Relaxed structures: Pmc21 AlGaN2(100) [wurtzite (11-20)] on P21/m ZrS3(001)

2 cells of AlGaN2(100) on 3 of ZrS3(001), with [001] along [100]; the film is strained by +1.1% and +0.4% in the plane and −0.3% along its normal. The learned potential PET-MAD placed the film on the substrate, for up to three pairs of terminations. DFT then relaxed up to 6 Å on each side of the interface, with the rest of the substrate held and the rest of the film rigid, and the same atoms of each slab alone.

The interface (24 Al, 24 Ga, 48 N, 54 S and 18 Zr atoms), relaxed in r2SCAN+rVV10:
168
Lattice="0 5.1429 0 -10.9101 0 0 0 0 57.6" pbc="T T F"
S -10.007 1.978 6.984
S -6.37 1.978 6.984
S -2.734 1.978 6.984
S -10 5.057 6.977
S -6.364 5.057 6.977
S -2.727 5.057 6.977
Zr -8.184 0.947 8.553
Zr -4.548 0.947 8.553
Zr -0.911 0.947 8.553
S -8.183 3.519 9.466
S -4.546 3.519 9.466
S -0.909 3.519 9.466
S -10.002 0.942 10.417
S -6.365 0.942 10.417
S -2.728 0.942 10.417
Zr -10.001 3.515 11.328
Zr -6.364 3.515 11.328
Zr -2.728 3.515 11.328
S -8.183 2.474 12.888
S -4.546 2.474 12.888
S -0.909 2.474 12.888
S -8.183 4.537 12.908
S -4.546 4.537 12.908
S -0.909 4.537 12.908
S -10.001 1.086 15.928
S -6.364 1.086 15.928
S -2.728 1.086 15.928
S -10.001 3.149 15.948
S -6.364 3.149 15.948
S -2.728 3.149 15.948
Zr -8.183 2.108 17.508
Zr -4.546 2.108 17.508
Zr -0.909 2.108 17.508
S -8.183 4.681 18.405
S -4.546 4.681 18.405
S -0.909 4.681 18.405
S -10.001 2.108 19.378
S -6.364 2.108 19.378
S -2.728 2.108 19.378
Zr -10.001 4.681 20.275
Zr -6.364 4.681 20.275
Zr -2.728 4.681 20.275
S -8.183 3.64 21.835
S -4.546 3.64 21.835
S -0.909 3.64 21.835
S -8.183 0.56 21.854
S -4.546 0.56 21.854
S -0.909 0.56 21.854
S -10.001 2.251 24.874
S -6.364 2.251 24.874
S -2.728 2.251 24.874
S -10.001 4.315 24.894
S -6.364 4.315 24.894
S -2.728 4.315 24.894
Zr -8.183 3.274 26.454
Zr -4.546 3.274 26.454
Zr -0.909 3.274 26.454
S -8.159 0.677 27.34
S -0.917 0.712 27.333
S -4.548 0.717 27.355
S -9.994 3.249 28.314
S -6.363 3.267 28.334
S -2.731 3.294 28.327
Zr -9.992 0.651 29.18
Zr -6.357 0.686 29.238
Zr -2.729 0.753 29.219
S -8.203 1.803 30.638
S -4.503 4.777 30.728
S -0.943 4.761 30.66
S -0.801 1.677 30.806
S -4.609 1.69 30.925
S -8.18 4.906 30.998
N -7.505 2.535 33.493
N -2.102 2.535 33.526
N -5.798 5.105 33.517
N -0.361 5.108 33.545
Al -7.422 4.328 33.605
Al -5.895 1.743 33.666
Al -0.493 1.743 33.685
Al -1.952 4.298 33.739
Ga -8.475 1.836 34.986
Ga -3.043 1.836 35.031
N -10.325 2.437 35.04
Ga -10.283 4.406 35.018
Ga -4.855 4.405 35.012
N -8.447 5.007 35.024
N -4.876 2.439 35.059
N -3.01 5.013 35.078
Al -5.769 1.828 36.633
Al -0.302 1.829 36.633
N -7.541 2.495 36.609
N -2.076 2.496 36.628
Al -7.564 4.401 36.615
N -5.793 5.067 36.622
N -0.332 5.066 36.623
Al -2.107 4.402 36.651
Ga -8.47 1.829 38.177
Ga -3.02 1.829 38.187
N -10.328 2.426 38.188
N -4.878 2.426 38.187
Ga -10.302 4.396 38.183
Ga -4.856 4.396 38.18
N -8.447 5 38.179
N -2.999 5.003 38.194
Al -5.761 1.825 39.749
Al -0.305 1.825 39.749
N -7.527 2.503 39.75
N -2.072 2.503 39.75
Al -7.569 4.406 39.749
Al -2.114 4.406 39.749
N -5.793 5.061 39.748
N -0.338 5.061 39.748
Ga -8.478 1.836 41.316
Ga -3.023 1.836 41.316
N -10.338 2.422 41.316
N -4.883 2.422 41.316
Ga -10.309 4.397 41.315
Ga -4.854 4.397 41.315
N -8.452 5.008 41.315
N -2.997 5.008 41.315
Al -5.761 1.825 42.883
Al -0.305 1.825 42.883
N -7.527 2.503 42.883
N -2.072 2.503 42.883
Al -7.569 4.406 42.882
Al -2.114 4.406 42.882
N -5.793 5.061 42.882
N -0.338 5.061 42.882
Ga -8.478 1.836 44.449
Ga -3.023 1.836 44.449
N -10.338 2.422 44.449
N -4.883 2.422 44.449
Ga -10.309 4.397 44.448
Ga -4.854 4.397 44.448
N -8.452 5.008 44.448
N -2.997 5.008 44.448
Al -5.765 1.827 46.011
Al -0.31 1.827 46.011
N -7.533 2.5 46.012
N -2.078 2.5 46.012
Al -7.569 4.403 46.009
Al -2.114 4.403 46.009
N -5.8 5.067 46.01
N -0.345 5.067 46.01
Ga -8.487 1.829 47.554
Ga -3.032 1.829 47.554
N -10.349 2.425 47.579
N -4.894 2.425 47.579
Ga -10.304 4.4 47.554
Ga -4.849 4.4 47.554
N -8.441 4.997 47.579
N -2.986 4.997 47.579
Al -5.786 1.835 49.177
Al -0.331 1.835 49.177
N -7.539 2.506 49.153
N -2.084 2.506 49.153
Al -7.548 4.405 49.176
Al -2.093 4.405 49.176
N -5.797 5.078 49.153
N -0.342 5.078 49.153
Ga -8.661 1.709 50.489
Ga -3.206 1.709 50.489
Ga -10.13 4.282 50.49
Ga -4.675 4.282 50.49
N -10.337 2.47 50.667
N -4.882 2.47 50.667
N -8.454 5.041 50.666
N -2.999 5.041 50.666

The strained slab of Pmc21 AlGaN2(100) [wurtzite (11-20)] alone (24 Al, 24 Ga and 48 N atoms), relaxed in r2SCAN+rVV10:
96
Lattice="0 5.1429 0 -10.9101 0 0 0 0 30.24" pbc="T T F"
N -7.522 2.52 6.529
N -2.067 2.52 6.529
N -5.785 5.091 6.529
N -0.33 5.091 6.529
Al -5.931 1.714 6.737
Al -0.476 1.714 6.737
Al -7.375 4.285 6.737
Al -1.92 4.285 6.737
Ga -8.479 1.824 8.036
Ga -3.024 1.824 8.036
Ga -10.283 4.395 8.035
Ga -4.827 4.395 8.035
N -10.321 2.424 8.088
N -4.866 2.424 8.088
N -8.441 4.996 8.087
N -2.986 4.996 8.087
Al -5.753 1.817 9.673
Al -0.298 1.817 9.673
N -7.528 2.483 9.651
N -2.073 2.483 9.651
Al -7.553 4.389 9.673
Al -2.098 4.389 9.673
N -5.779 5.054 9.65
N -0.324 5.054 9.65
Ga -8.463 1.818 11.217
Ga -3.008 1.818 11.217
N -10.321 2.416 11.224
N -4.866 2.416 11.224
Ga -10.298 4.386 11.215
Ga -4.843 4.386 11.215
N -8.441 4.99 11.223
N -2.986 4.99 11.223
Al -5.751 1.813 12.785
Al -0.296 1.813 12.785
N -7.518 2.491 12.785
N -2.063 2.491 12.785
Al -7.56 4.394 12.784
Al -2.105 4.394 12.784
N -5.784 5.049 12.784
N -0.329 5.049 12.784
Ga -8.469 1.824 14.351
Ga -3.014 1.824 14.351
N -10.329 2.41 14.351
N -4.874 2.41 14.351
Ga -10.299 4.385 14.35
Ga -4.844 4.385 14.35
N -8.443 4.996 14.35
N -2.988 4.996 14.35
Al -5.751 1.813 15.918
Al -0.296 1.813 15.918
N -7.518 2.491 15.918
N -2.063 2.491 15.918
Al -7.56 4.394 15.917
Al -2.105 4.394 15.917
N -5.784 5.049 15.917
N -0.329 5.049 15.917
Ga -8.469 1.824 17.484
Ga -3.014 1.824 17.484
N -10.329 2.41 17.484
N -4.874 2.41 17.484
Ga -10.299 4.385 17.483
Ga -4.844 4.385 17.483
N -8.443 4.996 17.483
N -2.988 4.996 17.483
Al -5.756 1.815 19.046
Al -0.3 1.815 19.046
N -7.524 2.488 19.047
N -2.069 2.488 19.047
Al -7.559 4.391 19.044
Al -2.104 4.391 19.044
N -5.791 5.055 19.045
N -0.336 5.055 19.045
Ga -8.478 1.817 20.589
Ga -3.023 1.817 20.589
N -10.34 2.413 20.613
N -4.885 2.413 20.613
Ga -10.295 4.388 20.589
Ga -4.84 4.388 20.589
N -8.432 4.985 20.613
N -2.977 4.985 20.613
Al -5.777 1.823 22.212
Al -0.322 1.823 22.212
N -7.53 2.494 22.188
N -2.075 2.494 22.188
Al -7.539 4.393 22.211
Al -2.084 4.393 22.211
N -5.788 5.066 22.188
N -0.333 5.066 22.188
Ga -8.651 1.697 23.524
Ga -3.196 1.697 23.524
Ga -10.12 4.269 23.525
Ga -4.665 4.269 23.525
N -10.328 2.458 23.702
N -4.873 2.458 23.702
N -8.445 5.029 23.701
N -2.99 5.029 23.701

The interface (24 Al, 24 Ga, 48 N, 54 S and 18 Zr atoms), relaxed in r2SCAN+rVV10:
168
Lattice="0 5.1429 0 -10.9101 0 0 0 0 57.6" pbc="T T F"
S -10.007 1.978 6.902
S -6.37 1.978 6.902
S -2.734 1.978 6.902
S -10 5.057 6.895
S -6.364 5.057 6.895
S -2.727 5.057 6.895
Zr -8.184 0.947 8.471
Zr -4.548 0.947 8.471
Zr -0.911 0.947 8.471
S -8.183 3.519 9.383
S -4.546 3.519 9.383
S -0.909 3.519 9.383
S -10.002 0.942 10.335
S -6.365 0.942 10.335
S -2.728 0.942 10.335
Zr -10.001 3.515 11.246
Zr -6.364 3.515 11.246
Zr -2.728 3.515 11.246
S -8.183 2.474 12.806
S -4.546 2.474 12.806
S -0.909 2.474 12.806
S -8.183 4.537 12.826
S -4.546 4.537 12.826
S -0.909 4.537 12.826
S -10.001 1.086 15.846
S -6.364 1.086 15.846
S -2.728 1.086 15.846
S -10.001 3.149 15.866
S -6.364 3.149 15.866
S -2.728 3.149 15.866
Zr -8.183 2.108 17.425
Zr -4.546 2.108 17.425
Zr -0.909 2.108 17.425
S -8.183 4.681 18.322
S -4.546 4.681 18.322
S -0.909 4.681 18.322
S -10.001 2.108 19.295
S -6.364 2.108 19.295
S -2.728 2.108 19.295
Zr -10.001 4.681 20.192
Zr -6.364 4.681 20.192
Zr -2.728 4.681 20.192
S -8.183 0.56 21.772
S -4.546 0.56 21.772
S -0.909 0.56 21.772
S -8.183 3.64 21.752
S -4.546 3.64 21.752
S -0.909 3.64 21.752
S -10.001 2.251 24.792
S -6.364 2.251 24.792
S -2.728 2.251 24.792
S -10.001 4.315 24.812
S -6.364 4.315 24.812
S -2.728 4.315 24.812
Zr -8.183 3.274 26.372
Zr -4.546 3.274 26.372
Zr -0.909 3.274 26.372
S -8.163 0.683 27.258
S -4.549 0.702 27.28
S -0.928 0.719 27.253
S -10 3.271 28.229
S -2.732 3.286 28.248
S -6.362 3.255 28.25
Zr -10.002 0.699 29.101
Zr -6.36 0.66 29.161
Zr -2.732 0.735 29.154
S -8.178 1.791 30.57
S -0.912 4.755 30.569
S -4.604 1.733 30.744
S -0.85 1.667 30.797
S -4.489 4.812 30.752
S -8.258 4.88 30.823
N -8.185 2.417 33.561
N -2.769 2.406 33.556
N -6.325 4.991 33.565
N -0.916 4.98 33.581
Ga -6.499 1.667 33.727
Ga -1.068 1.671 33.673
Ga -2.599 4.224 33.724
Ga -8.027 4.252 33.656
Al -9.111 1.775 35.033
N -10.867 2.444 35.045
Al -10.889 4.343 35.041
N -9.134 5.019 35.041
Al -3.657 1.774 35.052
N -5.406 2.455 35.082
Al -5.437 4.35 35.055
N -3.686 5.022 35.081
Ga -0.904 1.759 36.645
N -8.229 2.36 36.64
N -2.763 2.36 36.648
Ga -8.188 4.333 36.641
N -6.328 4.935 36.65
N -0.863 4.93 36.645
Ga -6.369 1.762 36.662
Ga -2.724 4.331 36.661
Al -9.1 1.761 38.203
Al -3.642 1.762 38.206
N -10.868 2.432 38.202
N -5.412 2.435 38.208
Al -10.901 4.336 38.206
Al -5.449 4.337 38.208
N -9.132 5.001 38.202
N -3.678 5.003 38.208
Ga -6.357 1.765 39.771
Ga -0.902 1.765 39.771
N -8.217 2.351 39.771
N -2.762 2.351 39.771
Ga -8.188 4.326 39.77
Ga -2.732 4.326 39.77
N -6.331 4.937 39.77
N -0.876 4.937 39.77
Al -9.094 1.754 41.337
Al -3.639 1.754 41.337
N -10.861 2.433 41.337
N -5.406 2.433 41.337
Al -10.903 4.335 41.337
Al -5.448 4.335 41.337
N -9.127 4.99 41.336
N -3.672 4.99 41.336
Ga -6.357 1.765 42.904
Ga -0.902 1.765 42.904
N -8.217 2.351 42.904
N -2.762 2.351 42.904
Ga -8.188 4.326 42.903
Ga -2.732 4.326 42.903
N -6.331 4.937 42.903
N -0.876 4.937 42.903
Al -9.094 1.754 44.47
Al -3.639 1.754 44.47
N -10.861 2.433 44.47
N -5.406 2.433 44.47
Al -10.903 4.335 44.47
Al -5.448 4.335 44.47
N -9.127 4.99 44.469
N -3.672 4.99 44.469
Ga -6.355 1.762 46.033
Ga -0.9 1.762 46.033
N -8.211 2.358 46.03
N -2.756 2.358 46.03
Ga -8.184 4.329 46.034
Ga -2.729 4.329 46.034
N -6.329 4.933 46.031
N -0.874 4.933 46.031
Al -9.096 1.756 47.576
Al -3.641 1.756 47.576
N -10.872 2.421 47.6
N -5.417 2.421 47.6
Al -10.895 4.327 47.576
Al -5.44 4.327 47.576
N -9.121 4.992 47.601
N -3.666 4.992 47.601
Ga -6.368 1.764 49.214
Ga -0.913 1.764 49.214
N -8.206 2.366 49.164
N -2.751 2.366 49.164
Ga -8.171 4.336 49.217
Ga -2.716 4.336 49.217
N -6.331 4.938 49.165
N -0.876 4.938 49.165
Al -9.275 1.655 50.503
Al -3.82 1.655 50.503
Al -10.718 4.227 50.505
Al -5.263 4.227 50.505
N -10.863 2.463 50.713
N -5.408 2.463 50.713
N -9.131 5.035 50.716
N -3.676 5.035 50.716

The strained slab of Pmc21 AlGaN2(100) [wurtzite (11-20)] alone (24 Al, 24 Ga and 48 N atoms), relaxed in r2SCAN+rVV10:
96
Lattice="0 5.1429 0 -10.9101 0 0 0 0 30.24" pbc="T T F"
N -8.207 2.399 6.536
N -2.752 2.399 6.536
N -6.343 4.97 6.536
N -0.888 4.971 6.536
Ga -6.528 1.644 6.701
Ga -1.073 1.644 6.701
Ga -8.022 4.215 6.701
Ga -2.567 4.215 6.701
Al -9.114 1.766 8.023
Al -3.659 1.766 8.023
Al -10.891 4.338 8.023
Al -5.436 4.338 8.023
N -10.867 2.439 8.051
N -5.412 2.439 8.051
N -9.137 5.011 8.051
N -3.683 5.011 8.051
Ga -6.365 1.755 9.641
Ga -0.91 1.755 9.641
N -8.226 2.354 9.63
N -2.771 2.354 9.63
Ga -8.185 4.326 9.641
Ga -2.73 4.326 9.641
N -6.324 4.926 9.63
N -0.869 4.926 9.63
Al -9.1 1.758 11.19
Al -3.645 1.758 11.19
N -10.869 2.43 11.193
N -5.414 2.43 11.193
Al -10.905 4.333 11.191
Al -5.45 4.333 11.191
N -9.135 4.998 11.194
N -3.68 4.998 11.194
Ga -6.358 1.764 12.757
Ga -0.903 1.764 12.757
N -8.218 2.35 12.757
N -2.763 2.35 12.757
Ga -8.189 4.324 12.756
Ga -2.734 4.324 12.756
N -6.332 4.936 12.756
N -0.877 4.936 12.756
Al -9.096 1.752 14.323
Al -3.641 1.752 14.323
N -10.863 2.431 14.324
N -5.407 2.431 14.324
Al -10.905 4.334 14.323
Al -5.45 4.334 14.323
N -9.129 4.989 14.322
N -3.674 4.989 14.322
Ga -6.358 1.764 15.89
Ga -0.903 1.764 15.89
N -8.218 2.35 15.89
N -2.763 2.35 15.89
Ga -8.189 4.324 15.889
Ga -2.734 4.324 15.889
N -6.332 4.936 15.889
N -0.877 4.936 15.889
Al -9.096 1.752 17.456
Al -3.641 1.752 17.456
N -10.863 2.431 17.457
N -5.407 2.431 17.457
Al -10.905 4.334 17.456
Al -5.45 4.334 17.456
N -9.129 4.989 17.455
N -3.674 4.989 17.455
Ga -6.357 1.76 19.019
Ga -0.902 1.76 19.019
N -8.213 2.356 19.016
N -2.758 2.356 19.016
Ga -8.185 4.327 19.02
Ga -2.73 4.327 19.02
N -6.33 4.931 19.018
N -0.875 4.931 19.018
Al -9.098 1.754 20.563
Al -3.643 1.754 20.563
N -10.873 2.42 20.586
N -5.418 2.42 20.586
Al -10.897 4.326 20.562
Al -5.442 4.326 20.562
N -9.123 4.99 20.587
N -3.668 4.99 20.587
Ga -6.37 1.763 22.2
Ga -0.915 1.763 22.2
N -8.208 2.365 22.151
N -2.753 2.365 22.151
Ga -8.172 4.335 22.203
Ga -2.717 4.335 22.203
N -6.333 4.936 22.151
N -0.877 4.936 22.151
Al -9.277 1.654 23.489
Al -3.822 1.654 23.489
Al -10.719 4.226 23.491
Al -5.264 4.226 23.491
N -10.865 2.462 23.699
N -5.41 2.462 23.699
N -9.132 5.034 23.702
N -3.677 5.034 23.702
